Relaxed structures: amorphous Si72Mg28 oxide

A learned potential made each cell by melting and quenching, and DFT then relaxed it at 0 K.

A cell of the glass, with its volume free (Mg10O62Si26), relaxed in r2SCAN+rVV10:
98
Lattice="10.8512 0 0 0 10.8512 0 0 0 10.8512" pbc="T T T"
O 2.539 0.719 0.042
O 1.919 3.178 0.028
O 10.523 4.421 0.121
O 3.205 9.09 0.161
Mg 7.08 6.58 0.301
Si 4.506 8.281 0.703
O 2.075 5.693 0.776
Si 2.336 10.215 0.879
O 0.736 9.845 1.028
O 8.724 6.126 1.128
Si 9.583 4.849 1.384
Si 4.654 3.103 1.49
O 5.49 9.395 1.459
O 8.698 3.528 1.805
O 4.261 4.646 1.847
O 3.843 7.345 1.906
O 6.137 2.714 1.967
Si 3.188 5.843 1.952
O 6.626 7.346 2.236
O 3.63 2.171 2.335
O 2.892 10.473 2.395
O 10.725 5.034 2.528
Si 6.735 8.999 2.472
O 8.229 9.472 2.47
Si 7.389 3.364 2.722
Si 2.902 1.09 3.245
Mg 9.947 8.918 3.245
O 6.89 4.792 3.269
O 2.395 5.753 3.358
O 1.394 1.641 3.576
Si 0.759 5.774 3.612
Si 6.679 6.348 3.569
O 0.342 7.319 3.792
Mg 3.933 9.392 3.811
O 7.681 2.326 3.92
O 5.979 9.517 3.92
O 0.58 10.107 4.146
O 8.081 6.823 4.255
O 5.354 6.694 4.352
O 3.617 0.481 4.544
Si 0.494 0.773 4.631
O 9.795 1.196 4.92
O 0.675 4.753 4.87
Si 8.241 1.668 5.248
Mg 1.01 8.469 5.202
O 9.454 8.88 5.182
O 3.072 8.444 5.352
Si 6.453 9.798 5.493
O 7.437 0.235 5.622
Si 8.458 7.68 5.56
Mg 4.317 5.989 5.715
O 1.219 1.048 6.143
O 7.098 8.458 6.079
O 5.374 4.434 6.331
O 5.031 9.895 6.328
Si 1.192 4.642 6.37
Mg 3.345 0.629 6.478
O 8.038 2.606 6.526
O 2.847 4.545 6.481
O 8.988 6.705 6.697
Si 3.936 8.686 6.731
Mg 9.744 10.051 6.77
O 0.642 9.207 6.917
O 0.372 3.402 7.021
O 0.834 6.116 6.958
O 4.015 2.191 7.194
Si 4.18 3.74 7.186
Mg 7.144 4.252 7.229
O 4.446 7.285 7.292
Si 0.437 1.825 7.423
O 9.911 1.029 7.714
O 3.018 9.636 7.758
O 8.983 8.79 8.05
O 7.261 6.002 8.212
Mg 7.868 1.547 8.277
Si 8.546 7.053 8.315
Si 1.494 9.148 8.25
Si 0.634 6.394 8.548
O 1.516 1.784 8.638
O 4.454 4.417 8.689
O 6.698 3.018 8.82
Mg 5.39 6.365 8.863
O 1.563 7.677 8.897
O 7.344 10.664 8.924
O 9.955 6.514 9.018
O 1.381 5.126 9.207
O 0.809 10.101 9.333
Si 8.201 9.419 9.373
O 7.747 7.882 9.748
Si 5.596 3.734 9.761
Si 1.491 1.77 10.257
O 5.232 7.467 10.438
O 6.134 5.017 10.516
O 9.268 9.88 10.537
Si 10.728 10.468 10.613
O 10.849 1.241 10.71
Si 1.242 4.631 10.733
O 4.692 2.794 10.752

A cell of the glass, with its volume free (Mg10O62Si26), relaxed in r2SCAN+rVV10:
98
Lattice="10.9318 0 0 0 10.9318 0 0 0 10.9318" pbc="T T T"
O 1.775 0.131 0.183
O 0.002 8.118 0.17
Si 3.11 0.987 0.276
Si 9.378 8.543 0.316
O 8.081 2.684 0.45
O 2.463 2.502 0.511
Si 2.994 4.051 0.657
Mg 9.265 4.254 0.713
Si 6.849 6.909 0.696
Mg 0.484 1.534 0.891
O 5.518 7.855 0.94
Si 7.44 1.385 1.1
O 8.296 7.554 1.083
O 2.738 8.006 1.204
O 9.468 9.858 1.238
O 4.47 3.963 1.321
O 1.919 4.883 1.542
O 10.46 5.622 1.547
O 3.899 0.388 1.553
O 6.664 5.554 1.604
Mg 0.878 7.114 1.61
O 6.033 1.819 1.734
O 10.639 3.159 1.896
Si 4.163 7.719 1.92
Si 0.484 4.533 2.289
Si 5.289 4.992 2.286
O 8.251 0.835 2.428
O 4.222 6.189 2.453
O 10.907 0.583 2.604
Si 4.975 0.984 2.587
Si 9.531 10.726 2.566
O 1.819 2.765 3.303
O 4.403 8.542 3.289
O 5.777 10.698 3.323
O 0.468 7.575 3.536
O 4.303 1.886 3.699
Mg 0.039 2.168 3.721
O 5.723 4.398 3.711
O 0.553 4.953 3.873
O 9.124 9.928 3.913
Si 5.081 9.543 4.338
Si 2.968 2.535 4.354
Mg 7.459 10.855 4.456
Si 0.825 6.383 4.597
Mg 9.858 8.338 4.624
O 3.552 3.824 5.127
O 3.892 10.327 5.07
O 9.794 2.403 5.153
Si 5.061 4.411 5.2
O 6.384 9.167 5.199
O 2.27 6.452 5.255
O 2.409 1.517 5.496
O 4.84 5.919 5.733
O 10.558 6.661 5.703
O 6.873 1.034 5.826
Si 3.032 0.193 6.15
O 6.02 3.541 6.16
Si 3.468 6.603 6.361
O 9.1 8.449 6.573
Si 9.769 2.696 6.691
O 1.784 10.284 6.685
Si 6.764 2.245 6.807
O 3.699 8.112 6.756
Mg 7.145 8.702 6.958
Si 10.268 7.463 7.133
O 10.119 4.219 7.177
O 3.979 0.52 7.437
O 8.253 2.624 7.42
O 10.649 1.599 7.539
O 0.752 8.099 7.512
O 3.029 5.621 7.629
O 7.705 5.335 7.827
O 6.03 7.41 7.928
Si 1.506 9.422 8.012
O 6.01 1.955 8.263
O 3.591 3.041 8.263
Si 9.249 5.045 8.294
Mg 4.609 8.84 8.296
O 9.904 6.524 8.373
Si 4.428 1.671 8.487
Si 6.48 6.052 8.618
O 6.461 9.877 8.558
Si 3.723 4.618 8.672
O 8.734 0.361 8.752
Si 10.382 0.665 8.841
O 5.292 4.965 8.81
O 0.347 10.261 8.85
O 2.701 9.156 9.07
Mg 8.553 2.441 9.513
Si 7.659 10.309 9.53
O 9.26 4.285 9.696
O 8.582 9.006 9.904
O 4.149 1.08 9.97
O 3.039 4.769 10.145
O 6.992 6.405 10.122
O 10.4 1.572 10.162
Mg 1.742 9.158 10.81
O 7.238 0.227 10.879

A cell of the glass, with its volume free (Mg10O62Si26), relaxed in r2SCAN+rVV10:
98
Lattice="11.1779 0 0 0 11.1779 0 0 0 11.1779" pbc="T T T"
Si 9.571 10.963 0.09
Si 7.605 4.966 0.233
O 8.017 10.785 0.468
O 1.341 6.092 0.645
Mg 7.053 1.399 0.667
O 6.362 4.058 0.702
Si 4.875 4.74 0.865
Si 1.699 7.724 0.903
O 2.715 1.072 1.348
Mg 10.163 2.54 1.309
O 10.455 10.332 1.302
O 3.936 3.556 1.385
O 7.867 6.026 1.422
Si 9.315 6.764 1.408
Si 4.74 7.684 1.408
O 3.141 7.919 1.568
O 5.379 1.221 1.718
O 0.45 3.686 1.699
O 4.967 6.086 1.779
Si 3.979 2.006 1.899
Mg 7.499 9.501 1.861
Si 0.625 5.217 1.969
O 0.613 8.203 1.974
O 5.679 8.78 2.113
O 8.519 1.852 2.162
O 9.103 8.249 2.151
O 10.339 5.888 2.265
Si 10.531 9.107 2.32
Si 2.464 0.572 2.94
Mg 5.202 10.556 3.081
O 1.564 5.721 3.179
O 7.34 10.87 3.215
O 0.884 0.641 3.319
O 3.23 10.414 3.324
Si 8.234 1.014 3.54
O 3.424 1.872 3.466
O 10.625 9.563 3.829
O 9.664 0.714 4.314
Si 11.046 11.057 4.355
O 7.446 1.906 4.646
O 3.541 5.145 4.686
Si 2.007 5.722 4.718
O 5.423 9.844 4.989
O 5.617 3.519 5.376
O 1.788 7.115 5.535
O 1.078 4.606 5.566
O 0.64 10.709 5.704
Si 4.222 4.184 5.794
Si 6.473 2.226 5.865
O 5.63 7.394 6.03
O 7.836 8.778 6.03
Mg 1.966 9.129 5.985
O 5.383 1.065 6.132
Si 6.23 8.897 6.09
O 9.952 7.002 6.286
Si 4.768 10.786 6.279
O 3.128 3.164 6.393
O 3.198 10.772 6.393
Si 1.663 3.723 6.886
Mg 0.463 6.318 6.939
Si 9.072 8.144 6.879
Mg 1.556 0.527 7.063
O 4.549 5.16 7.052
Si 5.646 6.285 7.202
O 7.243 2.44 7.274
O 5.635 9.814 7.323
O 0.969 2.389 7.433
O 7.135 5.637 7.356
O 9.986 9.347 7.485
O 1.611 4.922 7.948
O 2.015 9.034 7.956
O 8.637 0.367 8.141
O 8.446 7.623 8.401
Si 9.959 10.664 8.416
O 0.186 0.212 8.458
Si 7.964 1.804 8.593
Si 8.028 6.054 8.626
O 5.35 7.032 8.595
O 9.434 5.267 8.732
O 9.364 2.708 8.792
O 0.455 7.112 8.874
Mg 0.103 1.962 9.24
Si 1.76 8.07 9.153
O 2.893 6.897 9.484
Mg 10.061 8.038 9.599
Si 9.758 4.002 9.686
Mg 1.325 5.389 9.8
O 7.15 1.834 9.937
Si 4.46 6.728 9.886
O 9.811 9.973 9.937
O 0.125 3.828 10.014
O 7.261 5.741 10.023
O 4.417 5.231 10.545
O 1.502 8.592 10.707
O 10.198 1.242 10.963
O 5.003 7.782 10.973
O 8.924 4.029 11.12
O 9.764 7.011 11.102
